Computed properties of CaMg2ZnBi2N6 (P1)

This crystal was built from Mg2AsN3 (Cmc21; itself a constructed crystal) by replacing 25% of the Mg by Ca in an ordered pattern, then replacing As by Bi, then replacing 33.3% of the Mg by Zn in an ordered pattern.

Our DFT code relaxed the cell in r2SCAN, with our DFT code's soft PAW datasets, plane waves to 500 eV, Gaussian smearing of 0.02 eV. That geometry also served for the hybrid HSE06 (VASP). A copy was also relaxed with PBEsol (our DFT code).

Computing times, on virtual CPUs of a shared AMD EPYC server
Method | k-points | One run
r2SCAN (our DFT code) | 5×5×5 | 2.6 min on 1 CPU
PBEsol (our DFT code) | 5×5×5 | 92 s on 1 CPU
r2SCAN+D3(BJ)-ATM (our DFT code) | 5×5×5 | 85 s on 1 CPU
HSE06 (VASP) | 3×3×3 | not given
r2SCANh+SOC (our DFT code) | 3×3×3 | 3.5 min on 8 CPUs
One run is the wall time to compute the 12-atom cell from scratch, at fixed geometry with those k-points, plus any analysis of its bands, orbitals and charges, which differs between methods. Semilocal runs correct the energies, forces and stresses of r2SCANh+SOC (our DFT code) for a coarse k-mesh, and a single run's time leaves them out.

Spin-orbit coupling is left out of the properties listed below, though the crystal holds Bi.

The crystal is triclinic (P1). Its primitive cell in extended XYZ format, in Å:
12
Lattice="5.3391 -3.0518 -0.0037 5.3468 3.0645 0.0016 -0.0014 0.0047 5.5573" pbc="T T T"
N 5.16 -0.931 4.935
N 5.3 1.036 2.171
N 1.808 1.031 2.372
N 9.075 -0.868 4.833
N 8.886 0.997 2.125
N 7.163 1.852 4.894
Ca 1.869 1.024 5.492
Zn 8.861 -0.939 2.828
Mg 8.874 1 0.039
Mg 7.163 2.005 2.828
Bi 5.286 -1.086 2.776
Bi 5.353 1.122 5.538

At 0 K, r2SCAN finds no imaginary vibration at the zone centre. Its r2SCAN energy of mixing from CaMg3Bi2N6 and CaZn3Bi2N6 in the P1 structure is +4 meV/atom.

Property | Method and value
Band gap (eV) | r2SCAN gives 0.55, HSE06 gives 1.27, PBEsol gives 0.23
Formation energy (eV/atom) | r2SCAN gives −0.085, PBEsol gives −0.039
Volume per atom (Å³) | r2SCAN gives 15.13, PBEsol gives 15.05
Bulk modulus (GPa) | PBEsol gives 104
Harmonic-mean electron mass (m_e) | r2SCAN gives 0.138
Shear modulus (GPa) | PBEsol gives 41

In r2SCAN the valence edge is mainly N p; the conduction edge is mainly N p and N s.